Relaxed surfaces of Mo3Ru (Pm-3n)

Miller indices refer to the conventional cell with roughly a = 5.0 Å. A slab's termination, or an adsorbate's site, needn't be the most stable one. Unless it was free, the lattice is the bulk crystal's, which may come from another functional.

A (210) slab with H added as an adsorbate (1 H, 48 Mo and 16 Ru atoms), relaxed in RPBE with the first 35 atoms held:
65
Lattice="5.0017 0 0 0 22.3683 0 0 0 23.5273" pbc="T T F"
Ru 0 22.258 6.29
Mo 0 4.608 6.841
Mo 0 15.751 6.834
Mo 2.501 0.623 7.024
Ru 2.501 3.287 7.119
Mo 2.501 6.129 7.231
Ru 2.501 14.599 7.183
Mo 2.501 17.294 7.232
Mo 2.501 11.896 7.257
Mo 1.242 9.022 7.402
Mo 3.76 9.022 7.402
Mo 1.27 20.106 7.35
Mo 3.731 20.106 7.35
Mo 0 2.315 7.632
Mo 0 13.488 7.801
Ru 0 6.838 8.099
Ru 0 17.95 8.102
Mo 0 0.027 8.812
Mo 0 11.229 8.823
Mo 2.501 1.629 9.258
Ru 2.501 21.279 9.339
Mo 1.25 4.476 9.362
Mo 3.752 4.476 9.362
Mo 2.501 7.237 9.367
Ru 2.501 10.087 9.444
Mo 2.501 12.843 9.428
Mo 1.244 15.617 9.416
Mo 3.758 15.617 9.416
Mo 2.501 18.386 9.411
Mo 0 9.022 10.092
Mo 0 20.199 10.089
Ru 0 2.251 10.409
Ru 0 13.407 10.618
Mo 0 6.636 10.936
Mo 0 17.827 10.938
Mo 1.246 0.043 11.612
Mo 3.756 0.043 11.612
Mo 2.501 2.834 11.602
Ru 2.501 5.603 11.619
Mo 2.501 19.638 11.615
Mo 2.501 8.444 11.656
Mo 1.249 11.189 11.666
Mo 3.752 11.189 11.666
Ru 2.501 16.748 11.696
Mo 2.501 14.028 11.776
Mo 0 4.428 12.21
Mo 0 15.629 12.215
Ru 0 8.826 12.906
Ru 0 20.075 12.924
Mo 0 2.166 13.229
Mo 0 13.347 13.399
Mo 1.219 6.644 13.652
Mo 3.783 6.644 13.652
Mo 1.266 17.912 13.685
Mo 3.735 17.912 13.685
Ru 2.501 1.077 13.842
Mo 2.501 3.758 13.775
Mo 2.501 20.722 13.796
Mo 2.501 9.445 13.853
Ru 2.501 12.317 13.899
Mo 2.501 15.012 14.01
Mo 0 11.038 14.167
Mo 0 22.267 14.19
Ru 0 15.744 14.747
H 2.501 7.604 14.86

A (210) slab with H added as an adsorbate (1 H, 48 Mo and 16 Ru atoms), relaxed in RPBE with the first 35 atoms held:
65
Lattice="5.0017 0 0 0 22.3683 0 0 0 23.5273" pbc="T T F"
Ru 0 22.258 6.29
Mo 0 4.608 6.841
Mo 0 15.751 6.834
Mo 2.501 0.623 7.024
Ru 2.501 3.287 7.119
Mo 2.501 6.129 7.231
Ru 2.501 14.599 7.183
Mo 2.501 17.294 7.232
Mo 2.501 11.896 7.257
Mo 1.242 9.022 7.402
Mo 3.76 9.022 7.402
Mo 1.27 20.106 7.35
Mo 3.731 20.106 7.35
Mo 0 2.315 7.632
Mo 0 13.488 7.801
Ru 0 6.838 8.099
Ru 0 17.95 8.102
Mo 0 0.027 8.812
Mo 0 11.229 8.823
Mo 2.501 1.629 9.258
Ru 2.501 21.279 9.339
Mo 1.25 4.476 9.362
Mo 3.752 4.476 9.362
Mo 2.501 7.237 9.367
Ru 2.501 10.087 9.444
Mo 2.501 12.843 9.428
Mo 1.244 15.617 9.416
Mo 3.758 15.617 9.416
Mo 2.501 18.386 9.411
Mo 0 9.022 10.092
Mo 0 20.199 10.089
Ru 0 2.251 10.409
Ru 0 13.407 10.618
Mo 0 6.636 10.936
Mo 0 17.827 10.938
Mo 1.245 0.04 11.614
Mo 3.756 0.04 11.614
Mo 2.501 2.818 11.608
Ru 2.501 5.566 11.601
Mo 2.501 19.635 11.614
Mo 2.501 8.399 11.668
Mo 1.249 11.186 11.66
Mo 3.753 11.186 11.66
Ru 2.501 16.748 11.693
Mo 2.501 14.026 11.772
Mo 0 4.426 12.199
Mo 0 15.634 12.213
Ru 0 8.857 12.915
Ru 0 20.076 12.924
Mo 0 2.178 13.23
Mo 0 13.335 13.396
Mo 1.223 6.649 13.642
Mo 3.779 6.649 13.642
Mo 1.266 17.909 13.685
Mo 3.736 17.909 13.685
Ru 2.501 1.073 13.842
Mo 2.501 3.752 13.808
Mo 2.501 9.536 13.789
Mo 2.501 20.711 13.795
Ru 2.501 12.357 13.923
Mo 2.501 15.017 14.01
Mo 0 11.061 14.222
Mo 0 22.274 14.19
Ru 0 15.749 14.743
H 2.501 5.681 14.825

A (210) slab with H added as an adsorbate (1 H, 48 Mo and 16 Ru atoms), relaxed in RPBE with the first 35 atoms held:
65
Lattice="5.0017 0 0 0 22.3683 0 0 0 23.5273" pbc="T T F"
Ru 0 22.258 6.29
Mo 0 4.608 6.841
Mo 0 15.751 6.834
Mo 2.501 0.623 7.024
Ru 2.501 3.287 7.119
Mo 2.501 6.129 7.231
Ru 2.501 14.599 7.183
Mo 2.501 17.294 7.232
Mo 2.501 11.896 7.257
Mo 1.242 9.022 7.402
Mo 3.76 9.022 7.402
Mo 1.27 20.106 7.35
Mo 3.731 20.106 7.35
Mo 0 2.315 7.632
Mo 0 13.488 7.801
Ru 0 6.838 8.099
Ru 0 17.95 8.102
Mo 0 0.027 8.812
Mo 0 11.229 8.823
Mo 2.501 1.629 9.258
Ru 2.501 21.279 9.339
Mo 1.25 4.476 9.362
Mo 3.752 4.476 9.362
Mo 2.501 7.237 9.367
Ru 2.501 10.087 9.444
Mo 2.501 12.843 9.428
Mo 1.244 15.617 9.416
Mo 3.758 15.617 9.416
Mo 2.501 18.386 9.411
Mo 0 9.022 10.092
Mo 0 20.199 10.089
Ru 0 2.251 10.409
Ru 0 13.407 10.618
Mo 0 6.636 10.936
Mo 0 17.827 10.938
Mo 1.245 0.034 11.61
Mo 3.757 0.034 11.61
Mo 2.501 2.81 11.598
Ru 2.501 5.566 11.586
Mo 2.501 8.434 11.638
Mo 2.501 19.632 11.617
Mo 1.247 11.19 11.663
Mo 3.754 11.19 11.663
Ru 2.501 16.747 11.693
Mo 2.501 14.028 11.774
Mo 0 4.437 12.201
Mo 0 15.631 12.217
Ru 0 8.812 12.911
Ru 0 20.076 12.926
Mo 0 2.159 13.208
Mo 0 13.339 13.399
Mo 1.248 6.647 13.674
Mo 3.754 6.647 13.674
Mo 1.267 17.915 13.685
Mo 3.734 17.915 13.685
Ru 2.501 1.082 13.846
Mo 2.501 3.757 13.761
Mo 2.501 9.526 13.779
Mo 2.501 20.737 13.792
Ru 2.501 12.366 13.918
Mo 2.501 15.026 14.011
Mo 0 11.045 14.188
Mo 0 22.27 14.198
Ru 0 15.752 14.745
H 0 6.265 15.08

A (210) slab with OH added as an adsorbate (1 H, 48 Mo, 1 O and 16 Ru atoms), relaxed in RPBE with the first 35 atoms held:
66
Lattice="5.0017 0 0 0 22.3683 0 0 0 23.5273" pbc="T T F"
Ru 0 22.258 6.29
Mo 0 4.608 6.841
Mo 0 15.751 6.834
Mo 2.501 0.623 7.024
Ru 2.501 3.287 7.119
Mo 2.501 6.129 7.231
Ru 2.501 14.599 7.183
Mo 2.501 17.294 7.232
Mo 2.501 11.896 7.257
Mo 1.242 9.022 7.402
Mo 3.76 9.022 7.402
Mo 1.27 20.106 7.35
Mo 3.731 20.106 7.35
Mo 0 2.315 7.632
Mo 0 13.488 7.801
Ru 0 6.838 8.099
Ru 0 17.95 8.102
Mo 0 0.027 8.812
Mo 0 11.229 8.823
Mo 2.501 1.629 9.258
Ru 2.501 21.279 9.339
Mo 1.25 4.476 9.362
Mo 3.752 4.476 9.362
Mo 2.501 7.237 9.367
Ru 2.501 10.087 9.444
Mo 2.501 12.843 9.428
Mo 1.244 15.617 9.416
Mo 3.758 15.617 9.416
Mo 2.501 18.386 9.411
Mo 0 9.022 10.092
Mo 0 20.199 10.089
Ru 0 2.251 10.409
Ru 0 13.407 10.618
Mo 0 6.636 10.936
Mo 0 17.827 10.938
Mo 1.244 0.037 11.613
Mo 3.757 0.037 11.613
Mo 2.501 2.823 11.597
Ru 2.501 5.559 11.626
Mo 2.501 19.634 11.614
Mo 2.501 8.394 11.675
Mo 1.249 11.187 11.658
Mo 3.753 11.187 11.658
Ru 2.501 16.749 11.692
Mo 2.501 14.029 11.772
Mo 0 4.426 12.188
Mo 0 15.635 12.214
Ru 0 8.837 12.906
Ru 0 20.075 12.922
Mo 0 2.179 13.224
Mo 0 13.337 13.397
Mo 1.2 6.643 13.654
Mo 3.802 6.644 13.654
Mo 1.265 17.909 13.685
Mo 3.736 17.909 13.685
Ru 2.501 1.081 13.844
Mo 2.501 9.561 13.778
Mo 2.501 20.705 13.799
Mo 2.501 3.673 13.858
Ru 2.501 12.368 13.92
Mo 2.501 15.023 14.01
Mo 0 11.063 14.212
Mo 0 22.271 14.186
Ru 0 15.751 14.745
O 2.501 5.611 15.114
H 2.501 5.667 16.084

A (210) slab with OH added as an adsorbate (1 H, 48 Mo, 1 O and 16 Ru atoms), relaxed in RPBE with the first 35 atoms held:
66
Lattice="5.0017 0 0 0 22.3683 0 0 0 23.5273" pbc="T T F"
Ru 0 22.258 6.29
Mo 0 4.608 6.841
Mo 0 15.751 6.834
Mo 2.501 0.623 7.024
Ru 2.501 3.287 7.119
Mo 2.501 6.129 7.231
Ru 2.501 14.599 7.183
Mo 2.501 17.294 7.232
Mo 2.501 11.896 7.257
Mo 1.242 9.022 7.402
Mo 3.76 9.022 7.402
Mo 1.27 20.106 7.35
Mo 3.731 20.106 7.35
Mo 0 2.315 7.632
Mo 0 13.488 7.801
Ru 0 6.838 8.099
Ru 0 17.95 8.102
Mo 0 0.027 8.812
Mo 0 11.229 8.823
Mo 2.501 1.629 9.258
Ru 2.501 21.279 9.339
Mo 1.25 4.476 9.362
Mo 3.752 4.476 9.362
Mo 2.501 7.237 9.367
Ru 2.501 10.087 9.444
Mo 2.501 12.843 9.428
Mo 1.244 15.617 9.416
Mo 3.758 15.617 9.416
Mo 2.501 18.386 9.411
Mo 0 9.022 10.092
Mo 0 20.199 10.089
Ru 0 2.251 10.409
Ru 0 13.407 10.618
Mo 0 6.636 10.936
Mo 0 17.827 10.938
Mo 1.245 0.035 11.608
Mo 3.757 0.035 11.608
Mo 2.501 2.818 11.589
Ru 2.501 5.601 11.61
Mo 2.501 8.424 11.631
Mo 2.501 19.635 11.617
Mo 1.247 11.187 11.665
Mo 3.755 11.187 11.665
Ru 2.501 16.747 11.694
Mo 2.501 14.028 11.776
Mo 0 4.458 12.2
Mo 0 15.627 12.22
Ru 0 8.783 12.89
Ru 0 20.081 12.928
Mo 0 2.173 13.208
Mo 0 13.336 13.401
Mo 1.266 6.631 13.727
Mo 3.736 6.631 13.727
Mo 1.267 17.918 13.685
Mo 3.735 17.918 13.685
Ru 2.501 1.071 13.841
Mo 2.501 3.729 13.753
Mo 2.501 9.512 13.776
Mo 2.501 20.73 13.796
Ru 2.501 12.362 13.912
Mo 2.501 15.03 14.011
Mo 0 11.023 14.159
Mo 0 22.282 14.199
Ru 0 15.753 14.747
O 0 6.259 15.407
H 0 5.361 15.779

A (210) slab (48 Mo and 16 Ru atoms), relaxed in RPBE with the first 35 atoms held:
64
Lattice="5.0017 0 0 0 22.3683 0 0 0 23.5273" pbc="T T F"
Ru 0 22.258 6.29
Mo 0 4.608 6.841
Mo 0 15.751 6.834
Mo 2.501 0.623 7.024
Ru 2.501 3.287 7.119
Mo 2.501 6.129 7.231
Ru 2.501 14.599 7.183
Mo 2.501 17.294 7.232
Mo 2.501 11.896 7.257
Mo 1.242 9.022 7.402
Mo 3.76 9.022 7.402
Mo 1.27 20.106 7.35
Mo 3.731 20.106 7.35
Mo 0 2.315 7.632
Mo 0 13.488 7.801
Ru 0 6.838 8.099
Ru 0 17.95 8.102
Mo 0 0.027 8.812
Mo 0 11.229 8.823
Mo 2.501 1.629 9.258
Ru 2.501 21.279 9.339
Mo 1.25 4.476 9.362
Mo 3.752 4.476 9.362
Mo 2.501 7.237 9.367
Ru 2.501 10.087 9.444
Mo 2.501 12.843 9.428
Mo 1.244 15.617 9.416
Mo 3.758 15.617 9.416
Mo 2.501 18.386 9.411
Mo 0 9.022 10.092
Mo 0 20.199 10.089
Ru 0 2.251 10.409
Ru 0 13.407 10.618
Mo 0 6.636 10.936
Mo 0 17.827 10.938
Mo 1.246 0.04 11.611
Mo 3.756 0.04 11.611
Mo 2.501 2.818 11.6
Ru 2.501 5.572 11.587
Mo 2.501 19.634 11.616
Mo 2.501 8.419 11.658
Mo 1.248 11.186 11.667
Mo 3.753 11.186 11.667
Ru 2.501 16.747 11.693
Mo 2.501 14.027 11.774
Mo 0 4.427 12.212
Mo 0 15.632 12.216
Ru 0 8.832 12.931
Ru 0 20.076 12.924
Mo 0 2.162 13.228
Mo 0 13.341 13.397
Mo 1.247 6.64 13.632
Mo 3.755 6.64 13.632
Mo 1.266 17.914 13.685
Mo 3.735 17.914 13.685
Ru 2.501 1.088 13.847
Mo 2.501 3.77 13.775
Mo 2.501 9.528 13.797
Mo 2.501 20.734 13.791
Ru 2.501 12.363 13.919
Mo 2.501 15.022 14.011
Mo 0 11.051 14.201
Mo 0 22.265 14.193
Ru 0 15.753 14.745
